Relaxed structures from a DFT study of these cases:
- MoO2Cl2 adsorbed on a full inhibitor layer of butyl(dimethylamino)dimethylsilane (bound by SiMe2(nBu)(NMe2) + H* → SiC6H15* + C2H7N; 2.1 per nm²) on amorphous SiO2 with 4.1 OH per nm²
- the reaction O-H* + MoO2Cl2 → O-MoO2Cl* + HCl at a full inhibitor layer of butyl(dimethylamino)dimethylsilane (bound by SiMe2(nBu)(NMe2) + H* → SiC6H15* + C2H7N; 2.1 per nm²) on amorphous SiO2 with 4.1 OH per nm²
- the reaction O-[C6H15Si]* + MoO2Cl2 → O-MoOCl2(O[C6H15Si])* at a full inhibitor layer of butyl(dimethylamino)dimethylsilane (bound by SiMe2(nBu)(NMe2) + H* → SiC6H15* + C2H7N; 2.1 per nm²) on amorphous SiO2 with 4.1 OH per nm²
- MoO2Cl2 adsorbed on a full inhibitor layer of butyl(dimethylamino)dimethylsilane (bound by SiMe2(nBu)(NMe2) + H* → SiC6H15* + C2H7N; 2.1 per nm²), less one molecule per cell, on amorphous SiO2 with 4.1 OH per nm²
- the reaction O-H* + MoO2Cl2 → O-MoO2Cl* + HCl at a full inhibitor layer of butyl(dimethylamino)dimethylsilane (bound by SiMe2(nBu)(NMe2) + H* → SiC6H15* + C2H7N; 2.1 per nm²), less one molecule per cell, on amorphous SiO2 with 4.1 OH per nm²
- the reaction O-[C6H15Si]* + MoO2Cl2 → O-MoOCl2(O[C6H15Si])* at a full inhibitor layer of butyl(dimethylamino)dimethylsilane (bound by SiMe2(nBu)(NMe2) + H* → SiC6H15* + C2H7N; 2.1 per nm²), less one molecule per cell, on amorphous SiO2 with 4.1 OH per nm²

They can include metastable forms and reference structures, such as a clean host or a free molecule. Learned potentials proposed many of the starting structures, and made any amorphous part.

A slab (C12Cl2H40MoO62Si31), relaxed in r2SCAN+rVV10 with the first 34 atoms held:
148
Lattice="12.0481 0 0 -0.1842 12.0409 0 0 0 27.5" pbc="T T F"
H 6.495 8.504 6
H 1.397 2.37 6.221
H 5.891 4.253 6.189
H 11.44 11.547 6.235
O 0.269 11.591 6.618
O 0.771 2.226 6.933
O 8.161 3.645 7.092
H 10.633 4.226 7.212
Si 6.606 3.958 7.436
Si 6.571 8.685 7.449
Si 0.771 0.764 7.654
O 7.192 10.182 7.743
H 2.94 4.14 7.884
Si 9.444 3.98 8.027
O 5.941 2.668 8.148
O 7.549 7.546 8.092
O 5.076 8.57 8.086
O 2.237 0.405 8.21
O 6.488 5.182 8.481
O 9.145 0.083 8.704
O 11.695 0.874 8.784
O 9.067 5.368 8.81
O 3.884 10.753 8.875
O 9.703 2.679 8.951
Si 7.654 6.183 8.968
Si 7.948 10.878 9
Si 3.326 0.06 9.347
Si 10.2 1.178 9.301
Si 4.285 9.267 9.312
O 8.806 9.659 9.647
O 2.968 8.441 9.835
O 6.863 11.426 10.101
O 5.329 9.28 10.562
O 2.308 11.819 10.685
Si 3.017 4.301 9.33
O 3.013 5.894 9.479
O 4.472 1.164 9.662
Si 5.363 2.514 9.662
O 4.383 3.744 9.991
O 1.8 3.598 10.141
O 7.327 6.444 10.531
Si 2.847 7.029 10.587
O 6.55 2.626 10.779
O 10.343 1.088 10.902
Si 9.193 9.475 11.216
O 1.402 6.804 11.293
O 11.732 3.276 11.543
O 10.676 10.019 11.475
O 4.126 7.041 11.597
Si 1.304 3.325 11.66
O 9.019 7.961 11.73
Si 7.099 11.476 11.716
O 9.055 3.164 11.848
Si 10.481 2.338 11.916
Si 4.967 8.409 11.921
O 7.969 0.853 12.03
Si 7.592 2.413 11.997
Si 7.67 7.092 11.971
Si 1.998 0.298 12.128
O 8.168 10.349 12.096
O 1.96 1.933 12.204
O 0.305 11.841 12.32
O 6.409 7.978 12.503
O 1.696 4.585 12.63
Si 1.162 6.128 12.755
Si 11.432 10.608 12.771
O 5.868 11.342 12.757
O 3.981 9.284 12.85
O 7.965 5.99 13.098
O 0.286 9.374 13.285
O 2.722 11.631 13.266
O 10.765 1.819 13.411
O 11.699 6.13 13.355
O 7.055 2.766 13.482
H 9.296 3.891 13.596
O 1.929 7.178 13.745
O 10.384 11.241 13.857
H 3.672 2.672 14.033
Si 3.359 10.298 13.952
Si 1.143 8.493 14.345
Si 10.27 0.687 14.449
Si 5.951 11.312 14.418
O 9.292 4.23 14.501
Si 8.572 5.686 14.57
O 8.739 1.032 14.795
Si 7.358 1.915 14.864
H 3.874 4.218 14.856
Si 11.314 6.499 14.919
H 5.67 8.11 14.938
O 2.282 9.501 14.876
O 7.092 10.297 14.91
O 4.532 10.753 14.938
O 6.23 0.771 14.985
C 3.645 3.159 15.008
H 4.633 6.669 14.952
O 9.718 6.771 14.98
H 1.504 3.451 15.092
H 7.922 10.567 15.322
O 0.045 7.877 15.365
H 4.441 2.726 15.617
C 5.171 7.384 15.58
C 2.296 2.989 15.693
O 7.435 5.629 15.704
O 11.173 0.808 15.821
H 2.053 1.921 15.768
O 11.808 5.312 15.876
H 11.41 1.704 16.088
H 7.351 3.801 16.059
O 7.255 2.841 16.165
H 4.435 7.93 16.177
O 9.416 10.692 16.474
Si 6.421 6.561 16.674
H 8.02 8.431 16.831
H 2.626 4.638 17.028
C 2.293 3.594 17.094
H 5.135 4.577 17.204
Cl 0.596 10.771 17.301
H 9.657 3.8 17.419
Si 11.839 4.971 17.503
H 0.446 2.557 17.559
C 7.467 7.824 17.551
H 3.053 3.081 17.693
Mo 10.461 11.159 17.719
C 0.927 3.514 17.793
C 5.603 5.349 17.829
H 9.466 5.486 17.893
C 10.093 4.601 18.021
H 1.461 6.719 18.067
H 6.836 8.502 18.132
H 11.869 7.339 18.233
H 8.186 7.373 18.238
H 4.77 5.862 18.329
H 7.378 4.241 18.382
C 0.452 6.463 18.401
Cl 10.037 1.076 18.68
H 5.414 2.841 18.948
H 1.06 3.481 18.883
C 6.504 4.682 18.87
O 10.154 10.063 18.945
H 10.029 4.303 19.071
H 0.491 6.282 19.478
H 6.892 5.435 19.565
C 5.798 3.583 19.656
H 7.569 2.447 20.158
H 4.924 4.006 20.165
C 6.716 2.906 20.663
H 6.2 2.124 21.221
H 7.108 3.627 21.385

A slab (C12Cl2H40MoO62Si31), relaxed in r2SCAN+rVV10 with the first 34 atoms held:
148
Lattice="12.0481 0 0 -0.1842 12.0409 0 0 0 27.5" pbc="T T F"
H 6.495 8.504 6
H 1.397 2.37 6.221
H 5.891 4.253 6.189
H 11.44 11.547 6.235
O 0.269 11.591 6.618
O 0.771 2.226 6.933
O 8.161 3.645 7.092
H 10.633 4.226 7.212
Si 6.606 3.958 7.436
Si 6.571 8.685 7.449
Si 0.771 0.764 7.654
O 7.192 10.182 7.743
H 2.94 4.14 7.884
Si 9.444 3.98 8.027
O 5.941 2.668 8.148
O 7.549 7.546 8.092
O 5.076 8.57 8.086
O 2.237 0.405 8.21
O 6.488 5.182 8.481
O 9.145 0.083 8.704
O 11.695 0.874 8.784
O 9.067 5.368 8.81
O 3.884 10.753 8.875
O 9.703 2.679 8.951
Si 7.654 6.183 8.968
Si 7.948 10.878 9
Si 3.326 0.06 9.347
Si 10.2 1.178 9.301
Si 4.285 9.267 9.312
O 8.806 9.659 9.647
O 2.968 8.441 9.835
O 6.863 11.426 10.101
O 5.329 9.28 10.562
O 2.308 11.819 10.685
Si 3.014 4.296 9.331
O 3.002 5.889 9.48
O 4.471 1.164 9.662
Si 5.363 2.514 9.661
O 4.384 3.745 9.991
O 1.804 3.582 10.144
O 7.321 6.449 10.526
Si 2.847 7.028 10.585
O 6.559 2.627 10.766
O 10.344 1.083 10.902
Si 9.193 9.477 11.218
O 1.402 6.812 11.295
O 10.673 10.023 11.494
O 11.742 3.263 11.562
O 4.131 7.036 11.589
Si 1.316 3.316 11.667
O 9.021 7.962 11.725
Si 7.097 11.476 11.716
O 9.062 3.157 11.848
Si 10.486 2.327 11.922
Si 4.973 8.402 11.919
O 7.962 0.855 12.036
Si 7.594 2.416 11.99
Si 7.673 7.09 11.966
Si 2.002 0.291 12.134
O 8.164 10.349 12.093
O 1.973 1.927 12.219
O 0.307 11.835 12.342
O 6.412 7.97 12.509
O 1.713 4.589 12.62
O 5.859 11.339 12.749
Si 1.17 6.128 12.754
Si 11.428 10.605 12.795
O 3.99 9.268 12.86
O 7.978 5.975 13.075
O 0.279 9.37 13.312
O 2.73 11.614 13.262
O 10.76 1.799 13.416
O 11.715 6.12 13.367
O 7.041 2.788 13.463
H 9.3 3.881 13.575
O 1.941 7.175 13.747
O 10.378 11.233 13.89
Si 3.368 10.286 13.956
Si 1.15 8.486 14.358
Si 5.946 11.337 14.408
Si 10.235 0.683 14.455
O 9.302 4.218 14.482
Si 8.592 5.679 14.545
O 8.713 1.069 14.791
Si 7.327 1.945 14.852
Si 11.319 6.49 14.935
O 9.728 6.773 14.948
O 2.294 9.491 14.884
O 7.143 10.378 14.876
O 4.541 10.751 14.938
O 6.191 0.805 14.961
H 0.771 2.923 15.017
H 2.336 3.678 15.045
H 5.663 8.114 15.056
H 4.644 6.671 15.209
O 0.068 7.855 15.385
H 7.828 10.665 15.496
H 2.365 1.209 15.63
C 1.58 3.224 15.697
O 7.454 5.636 15.677
O 11.125 0.789 15.845
C 5.228 7.408 15.767
O 11.727 5.313 15.928
H 7.339 3.829 16.049
O 7.201 2.873 16.148
H 11.17 1.669 16.24
C 2.172 1.986 16.38
H 4.546 7.971 16.409
H 4.215 2.657 16.461
H 2.592 6.272 16.451
H 8.186 8.494 16.613
Si 6.595 6.617 16.739
O 9.199 10.904 16.685
Si 0.859 4.551 16.811
H 4.193 0.212 17.039
H 1.44 1.551 17.07
C 3.464 2.245 17.145
Cl 0.533 10.741 17.222
C 2.109 5.829 17.325
C 7.768 7.887 17.418
H 5.447 4.633 17.553
C 4.002 0.977 17.793
Mo 10.452 11.308 17.754
H 3.296 3.01 17.914
H 2.895 5.394 17.947
H 1.636 6.636 17.89
H 11.204 3.177 18.014
H 8.597 7.42 17.953
C 6.017 5.428 18.052
H 7.255 8.56 18.111
H 7.993 4.525 18.178
H 4.937 1.162 18.325
C -0.005 3.821 18.29
O 10.377 0.792 18.416
H 3.282 0.569 18.507
H 5.312 5.923 18.729
C 7.172 4.806 18.85
H 6.346 2.841 18.928
H 0.671 3.229 18.911
H 11.634 4.62 18.913
H 7.589 5.554 19.534
Cl 10.144 9.912 19.489
C 6.762 3.566 19.634
H 8.719 2.643 19.703
H 5.953 3.827 20.327
C 7.924 2.94 20.391
H 7.614 2.05 20.941
H 8.352 3.642 21.11

A slab (C12Cl2H40MoO62Si31), relaxed in r2SCAN+rVV10 with the first 34 atoms held:
148
Lattice="12.0481 0 0 -0.1842 12.0409 0 0 0 27.5" pbc="T T F"
H 6.495 8.504 6
H 1.397 2.37 6.221
H 5.891 4.253 6.189
H 11.44 11.547 6.235
O 0.269 11.591 6.618
O 0.771 2.226 6.933
O 8.161 3.645 7.092
H 10.633 4.226 7.212
Si 6.606 3.958 7.436
Si 6.571 8.685 7.449
Si 0.771 0.764 7.654
O 7.192 10.182 7.743
H 2.94 4.14 7.884
Si 9.444 3.98 8.027
O 5.941 2.668 8.148
O 7.549 7.546 8.092
O 5.076 8.57 8.086
O 2.237 0.405 8.21
O 6.488 5.182 8.481
O 9.145 0.083 8.704
O 11.695 0.874 8.784
O 9.067 5.368 8.81
O 3.884 10.753 8.875
O 9.703 2.679 8.951
Si 7.654 6.183 8.968
Si 7.948 10.878 9
Si 3.326 0.06 9.347
Si 10.2 1.178 9.301
Si 4.285 9.267 9.312
O 8.806 9.659 9.647
O 2.968 8.441 9.835
O 6.863 11.426 10.101
O 5.329 9.28 10.562
O 2.308 11.819 10.685
Si 3.016 4.303 9.332
O 3.004 5.896 9.483
O 4.471 1.165 9.662
Si 5.364 2.515 9.665
O 4.385 3.748 9.991
O 1.802 3.602 10.148
O 7.323 6.45 10.527
Si 2.845 7.031 10.593
O 6.55 2.626 10.784
O 10.343 1.084 10.901
Si 9.195 9.473 11.215
O 1.405 6.811 11.311
O 11.734 3.271 11.548
O 10.682 10.015 11.458
O 4.128 7.041 11.598
Si 1.306 3.328 11.667
O 9.019 7.959 11.732
Si 7.101 11.473 11.716
O 9.06 3.159 11.848
Si 10.485 2.33 11.918
Si 4.967 8.41 11.922
O 7.971 0.85 12.03
Si 7.597 2.41 12
Si 7.667 7.091 11.969
Si 2.003 0.305 12.127
O 8.173 10.349 12.095
O 1.97 1.939 12.208
O 0.304 11.856 12.309
O 6.409 7.98 12.506
O 1.69 4.589 12.642
Si 11.444 10.609 12.747
Si 1.157 6.132 12.771
O 5.87 11.335 12.755
O 3.978 9.28 12.853
O 7.953 5.976 13.085
O 0.325 9.386 13.24
O 2.724 11.63 13.262
O 10.77 1.809 13.412
O 11.691 6.142 13.365
O 7.069 2.759 13.488
H 9.323 3.895 13.583
O 1.919 7.176 13.774
O 10.389 11.226 13.836
Si 3.36 10.299 13.953
H 3.664 2.76 14.132
Si 1.141 8.513 14.337
Si 10.283 0.668 14.445
Si 5.957 11.301 14.417
O 9.32 4.238 14.487
Si 8.573 5.68 14.554
O 8.755 1.016 14.802
Si 7.374 1.903 14.869
Si 11.29 6.545 14.92
H 5.607 8.012 14.914
O 2.28 9.512 14.883
O 7.088 10.277 14.909
O 4.535 10.75 14.937
O 6.247 0.759 14.984
H 4.597 6.556 15.022
O 9.692 6.795 14.952
C 3.528 2.597 15.203
H 1.371 2.683 15.173
O 0.006 7.941 15.341
H 7.942 10.539 15.275
H 3.593 1.522 15.39
H 2.139 4.227 15.446
C 5.142 7.305 15.605
H 4.372 3.062 15.721
C 2.207 3.164 15.702
O 7.441 5.601 15.693
O 11.202 0.76 15.809
O 11.784 5.404 15.928
H 11.456 1.648 16.092
H 7.376 3.792 16.059
O 7.27 2.832 16.167
H 4.418 7.864 16.204
O 9.453 10.635 16.427
Si 6.452 6.546 16.677
H 7.982 8.476 16.721
H 2.575 6.135 16.938
C 2.043 2.982 17.207
H 2.17 1.919 17.45
H 11.912 2.917 17.393
H 5.237 4.543 17.37
Cl 0.59 10.789 17.421
Si 0.304 5.295 17.489
C 7.516 7.84 17.477
H 1.567 7.426 17.606
H 2.87 3.499 17.71
C 1.816 6.365 17.69
Mo 10.424 11.155 17.711
C 0.716 3.494 17.781
C 5.736 5.354 17.918
H 8.308 7.395 18.083
H 6.92 8.486 18.127
H 7.583 4.305 18.358
H 10.715 6.897 18.414
H 10.081 5.246 18.472
H 4.94 5.87 18.47
Cl 9.903 1.08 18.587
C 10.979 5.854 18.615
H 2.267 6.205 18.673
H 0.691 3.315 18.863
C 6.747 4.761 18.904
O 10.077 10.079 18.945
H 5.735 2.895 19.206
H 7.182 5.563 19.513
H 11.264 5.787 19.668
C 6.142 3.704 19.822
H 7.99 2.679 20.291
H 5.292 4.143 20.359
C 7.152 3.146 20.814
H 7.559 3.94 21.447
H 6.708 2.393 21.468

A slab (C12H40O60Si31), relaxed in r2SCAN+rVV10 with the first 34 atoms held:
143
Lattice="12.0481 0 0 -0.1842 12.0409 0 0 0 30" pbc="T T F"
H 6.495 8.504 6
H 1.397 2.37 6.221
H 5.891 4.253 6.189
H 11.44 11.547 6.235
O 0.269 11.591 6.618
O 0.771 2.226 6.933
O 8.161 3.645 7.092
H 10.633 4.226 7.212
Si 6.606 3.958 7.436
Si 6.571 8.685 7.449
Si 0.771 0.764 7.654
O 7.192 10.182 7.744
H 2.94 4.14 7.884
Si 9.444 3.98 8.027
O 5.941 2.668 8.148
O 7.549 7.546 8.092
O 5.076 8.57 8.086
O 2.237 0.405 8.21
O 6.488 5.182 8.481
O 9.145 0.083 8.704
O 11.695 0.874 8.784
O 9.067 5.368 8.81
O 3.884 10.753 8.875
O 9.703 2.679 8.951
Si 7.654 6.183 8.968
Si 7.948 10.878 9.001
Si 3.326 0.06 9.346
Si 10.2 1.178 9.301
Si 4.285 9.267 9.312
O 8.806 9.659 9.647
O 2.968 8.441 9.835
O 6.863 11.426 10.101
O 5.329 9.28 10.562
O 2.308 11.819 10.685
Si 3.018 4.297 9.331
O 3.013 5.89 9.48
O 4.474 1.162 9.661
Si 5.365 2.513 9.664
O 4.386 3.744 9.993
O 1.804 3.587 10.139
O 7.329 6.447 10.53
Si 2.847 7.027 10.585
O 6.555 2.621 10.777
O 10.34 1.08 10.899
Si 9.19 9.48 11.219
O 1.401 6.808 11.289
O 11.733 3.265 11.537
O 10.663 10.032 11.497
O 4.127 7.04 11.595
Si 1.304 3.316 11.658
O 9.014 7.969 11.739
Si 7.091 11.49 11.707
O 9.06 3.162 11.844
Si 10.483 2.327 11.919
Si 4.967 8.407 11.922
O 7.973 0.854 12.034
Si 7.598 2.417 11.999
Si 7.669 7.087 11.971
Si 2.002 0.291 12.136
O 8.149 10.347 12.109
O 1.96 1.926 12.206
O 0.312 11.827 12.349
O 6.411 7.977 12.506
O 1.697 4.586 12.617
Si 1.165 6.128 12.75
O 5.848 11.359 12.729
Si 11.419 10.61 12.803
O 3.989 9.277 12.863
O 7.97 5.988 13.097
O 0.261 9.364 13.313
O 2.741 11.625 13.265
O 10.765 1.804 13.404
O 11.703 6.128 13.353
O 7.059 2.771 13.48
H 9.309 3.878 13.6
O 1.933 7.181 13.738
H 3.762 2.766 13.915
O 10.356 11.236 13.88
Si 3.365 10.292 13.965
H 7.93 10.282 14.332
Si 1.142 8.486 14.356
Si 5.946 11.32 14.388
Si 10.291 0.701 14.491
O 9.29 4.22 14.505
Si 8.578 5.678 14.569
H 3.88 4.335 14.709
O 8.751 1.06 14.811
Si 7.361 1.916 14.864
C 3.716 3.267 14.883
Si 11.323 6.48 14.923
H 4.665 6.689 14.93
O 2.279 9.502 14.884
O 7.133 10.336 14.87
O 4.551 10.741 14.946
O 6.225 0.774 14.96
H 1.561 3.426 14.994
O 9.726 6.762 14.978
H 5.678 8.146 14.973
O 0.067 7.844 15.385
H 4.544 2.892 15.489
C 2.389 3.023 15.587
C 5.181 7.394 15.588
H 2.209 1.945 15.676
O 7.439 5.631 15.701
O 11.206 0.766 15.82
O 11.805 5.274 15.858
H 7.335 3.8 16.06
O 7.226 2.842 16.164
H 4.426 7.911 16.187
H 11.186 1.582 16.326
Si 6.424 6.553 16.677
H 2.615 4.708 16.899
H 7.964 8.471 16.872
C 2.365 3.641 16.981
H 5.15 4.559 17.175
H 9.731 3.523 17.322
H 0.606 2.476 17.449
Si 11.84 4.844 17.462
H 3.17 3.194 17.573
C 7.474 7.794 17.576
C 1.02 3.459 17.704
H 9.432 5.177 17.834
C 5.597 5.331 17.813
C 10.118 4.334 17.946
H 1.346 6.646 18.152
H 8.244 7.316 18.185
H 6.856 8.405 18.239
H 4.749 5.833 18.298
H 11.723 7.184 18.27
H 7.372 4.237 18.399
C 0.339 6.333 18.438
H 1.176 3.419 18.791
H 5.429 2.804 18.906
C 6.482 4.666 18.869
H 10.068 4.01 18.989
H 0.345 6.119 19.51
C 5.768 3.554 19.629
H 6.845 5.419 19.579
H 4.867 3.959 20.102
H 7.542 2.454 20.205
C 6.658 2.895 20.673
H 6.134 2.101 21.208
H 7.003 3.623 21.412

A slab (C12H40O60Si31), relaxed in r2SCAN+rVV10 with the first 34 atoms held:
143
Lattice="12.0481 0 0 -0.1842 12.0409 0 0 0 30" pbc="T T F"
H 6.495 8.504 6
H 1.397 2.37 6.221
H 5.891 4.253 6.189
H 11.44 11.547 6.235
O 0.269 11.591 6.618
O 0.771 2.226 6.933
O 8.161 3.645 7.092
H 10.633 4.226 7.212
Si 6.606 3.958 7.436
Si 6.571 8.685 7.449
Si 0.771 0.764 7.654
O 7.192 10.182 7.744
H 2.94 4.14 7.884
Si 9.444 3.98 8.027
O 5.941 2.668 8.148
O 7.549 7.546 8.092
O 5.076 8.57 8.086
O 2.237 0.405 8.21
O 6.488 5.182 8.481
O 9.145 0.083 8.704
O 11.695 0.874 8.784
O 9.067 5.368 8.81
O 3.884 10.753 8.875
O 9.703 2.679 8.951
Si 7.654 6.183 8.968
Si 7.948 10.878 9.001
Si 3.326 0.06 9.346
Si 10.2 1.178 9.301
Si 4.285 9.267 9.312
O 8.806 9.659 9.647
O 2.968 8.441 9.835
O 6.863 11.426 10.101
O 5.329 9.28 10.562
O 2.308 11.819 10.685
Si 3.012 4.294 9.333
O 2.988 5.886 9.496
O 4.474 1.163 9.662
Si 5.365 2.515 9.665
O 4.384 3.746 9.992
O 1.8 3.57 10.132
O 7.323 6.452 10.527
Si 2.836 7.032 10.594
O 6.554 2.624 10.782
O 10.338 1.075 10.899
Si 9.192 9.478 11.217
O 1.393 6.832 11.31
O 11.735 3.252 11.548
O 10.669 10.027 11.479
O 4.123 7.041 11.596
Si 1.305 3.314 11.656
O 9.011 7.969 11.741
Si 7.092 11.488 11.706
Si 10.485 2.312 11.93
O 9.065 3.153 11.856
Si 4.965 8.407 11.922
O 7.972 0.852 12.033
Si 7.598 2.415 12.005
Si 7.666 7.087 11.97
Si 2.009 0.298 12.136
O 8.153 10.346 12.109
O 1.975 1.932 12.213
O 0.315 11.839 12.334
O 6.408 7.976 12.511
O 1.694 4.595 12.598
O 5.85 11.355 12.728
Si 1.159 6.131 12.764
Si 11.434 10.609 12.778
O 3.987 9.276 12.864
O 7.968 5.975 13.081
O 0.297 9.37 13.268
O 2.742 11.629 13.268
O 10.77 1.781 13.413
O 11.705 6.12 13.384
O 7.059 2.761 13.488
H 9.328 3.879 13.609
H 3.929 3.609 13.759
O 1.93 7.178 13.76
O 10.37 11.219 13.861
Si 3.366 10.295 13.966
Si 1.143 8.501 14.346
H 7.894 10.212 14.254
Si 5.952 11.308 14.387
Si 10.287 0.671 14.492
O 9.304 4.232 14.509
Si 8.579 5.683 14.557
O 8.75 1.042 14.809
H 4.107 2.218 14.834
C 3.889 3.287 14.801
Si 7.365 1.904 14.87
H 1.746 3.054 14.891
Si 11.306 6.518 14.943
O 2.278 9.512 14.887
O 7.146 10.324 14.852
O 4.556 10.735 14.946
O 6.234 0.757 14.972
O 9.709 6.787 14.957
H 5.512 7.982 14.958
H 4.531 6.521 15.174
H 4.695 3.798 15.335
H 2.308 4.653 15.32
C 2.538 3.587 15.431
O 0.037 7.903 15.365
O 7.432 5.635 15.68
C 5.102 7.292 15.699
O 11.18 0.713 15.838
O 11.77 5.368 15.949
H 7.356 3.789 16.056
O 7.247 2.832 16.17
H 4.411 7.863 16.326
H 10.946 1.372 16.494
Si 6.487 6.576 16.705
H 7.917 8.592 16.664
C 2.469 3.204 16.904
H 2.789 2.161 17.015
H 0.372 2.727 16.974
H 2.461 6.36 17.06
C 7.562 7.903 17.433
C 1.07 3.384 17.506
H 3.193 3.802 17.469
H 5.364 4.561 17.472
Si 0.356 5.111 17.465
C 1.674 6.38 17.819
H 1.263 7.391 17.851
H 8.43 7.476 17.94
C 5.887 5.372 17.994
H 7.82 4.422 18.221
H 7.001 8.491 18.164
H 1.064 3.048 18.55
H 10.222 4.506 18.465
H 5.132 5.856 18.626
H 10.52 6.239 18.606
C 10.992 5.255 18.671
H 2.145 6.175 18.785
C 7.001 4.774 18.859
H 6.09 2.849 19.066
H 7.434 5.551 19.5
C 6.536 3.606 19.72
H 11.325 5.114 19.702
H 8.447 2.601 19.86
H 5.739 3.946 20.391
C 7.67 2.987 20.524
H 7.322 2.159 21.144
H 8.135 3.725 21.182

A slab (C12Cl2H40MoO62Si31), relaxed in r2SCAN+rVV10 with the first 34 atoms held:
148
Lattice="12.0481 0 0 -0.1842 12.0409 0 0 0 27.5" pbc="T T F"
H 6.495 8.504 6
H 1.397 2.37 6.221
H 5.891 4.253 6.189
H 11.44 11.547 6.235
O 0.269 11.591 6.618
O 0.771 2.226 6.933
O 8.161 3.645 7.092
H 10.633 4.226 7.212
Si 6.606 3.958 7.436
Si 6.571 8.685 7.449
Si 0.771 0.764 7.654
O 7.192 10.182 7.743
H 2.94 4.14 7.884
Si 9.444 3.98 8.027
O 5.941 2.668 8.148
O 7.549 7.546 8.092
O 5.076 8.57 8.086
O 2.237 0.405 8.21
O 6.488 5.182 8.481
O 9.145 0.083 8.704
O 11.695 0.874 8.784
O 9.067 5.368 8.81
O 3.884 10.753 8.875
O 9.703 2.679 8.951
Si 7.654 6.183 8.968
Si 7.948 10.878 9
Si 3.326 0.06 9.347
Si 10.2 1.178 9.301
Si 4.285 9.267 9.312
O 8.806 9.659 9.647
O 2.968 8.441 9.835
O 6.863 11.426 10.101
O 5.329 9.28 10.562
O 2.308 11.819 10.685
Si 3.019 4.296 9.331
O 2.998 5.888 9.494
O 4.474 1.163 9.661
Si 5.365 2.514 9.664
O 4.391 3.749 9.991
O 1.81 3.564 10.124
O 7.314 6.458 10.523
Si 2.835 7.032 10.594
O 6.558 2.618 10.776
O 10.342 1.081 10.899
Si 9.188 9.473 11.219
O 1.388 6.824 11.299
O 11.739 3.27 11.518
O 10.66 10.03 11.493
Si 1.311 3.317 11.648
O 4.12 7.046 11.6
O 9.005 7.965 11.741
Si 7.096 11.492 11.705
O 9.063 3.161 11.841
Si 10.491 2.336 11.908
Si 4.96 8.411 11.926
O 7.98 0.853 12.028
Si 7.6 2.417 11.999
Si 7.657 7.084 11.969
Si 2.007 0.296 12.137
O 8.145 10.339 12.114
O 1.966 1.93 12.208
O 0.312 11.837 12.338
O 6.406 7.984 12.515
O 1.707 4.594 12.587
O 5.859 11.358 12.736
Si 1.158 6.127 12.758
Si 11.426 10.615 12.79
O 3.991 9.286 12.87
O 7.947 5.964 13.072
O 0.277 9.382 13.303
O 2.738 11.625 13.27
O 10.791 1.818 13.394
O 11.705 6.086 13.375
O 7.053 2.762 13.476
H 9.329 3.888 13.581
O 1.923 7.186 13.743
H 3.925 3.585 13.754
O 10.361 11.252 13.865
Si 3.36 10.294 13.978
H 7.823 10.137 14.19
Si 1.132 8.493 14.363
Si 5.943 11.336 14.39
Si 10.288 0.721 14.462
O 9.285 4.218 14.487
Si 8.564 5.67 14.546
O 8.761 1.076 14.788
C 3.91 3.34 14.818
Si 7.369 1.931 14.872
H 4.177 2.287 14.929
Si 11.294 6.483 14.932
O 9.698 6.775 14.924
O 2.279 9.499 14.893
O 7.186 10.391 14.871
O 4.561 10.739 14.947
O 6.246 0.772 14.985
H 1.786 3.001 14.958
H 5.505 7.97 15.023
H 4.696 3.926 15.302
H 2.261 4.657 15.258
H 4.514 6.52 15.252
C 2.553 3.616 15.445
O 0.033 7.854 15.354
O 7.422 5.621 15.671
O 11.2 0.868 15.799
C 5.104 7.281 15.77
O 11.728 5.335 15.952
H 7.359 3.811 16.062
O 7.236 2.854 16.165
H 4.433 7.855 16.414
H 8.054 10.913 16.493
O 1.81 0.196 16.638
Si 6.502 6.537 16.743
H 8.081 8.43 16.662
O 11.839 10.296 16.736
C 2.526 3.343 16.943
H 0.431 2.778 17.028
H 2.373 6.485 16.986
Mo 0.012 11.938 17.008
H 2.932 2.344 17.127
C 1.122 3.459 17.546
H 3.199 4.044 17.45
H 5.4 4.508 17.489
Si 0.337 5.152 17.473
C 7.61 7.844 17.453
Cl 8.59 11.354 17.596
C 1.613 6.477 17.773
H 1.162 7.47 17.815
C 5.944 5.301 18.017
H 7.929 4.433 18.127
H 8.407 7.407 18.058
H 7.051 8.536 18.087
H 10.246 4.497 18.53
H 1.134 3.145 18.596
H 10.479 6.248 18.598
C 10.986 5.284 18.692
H 5.216 5.758 18.698
H 2.126 6.295 18.722
H 6.255 2.708 18.817
C 7.101 4.672 18.805
Cl 11.88 0.359 19.192
H 8.648 2.431 19.435
C 6.714 3.393 19.537
H 7.505 5.399 19.518
H 11.343 5.197 19.721
C 7.911 2.716 20.19
H 5.949 3.62 20.288
H 7.62 1.81 20.724
H 8.405 3.382 20.903
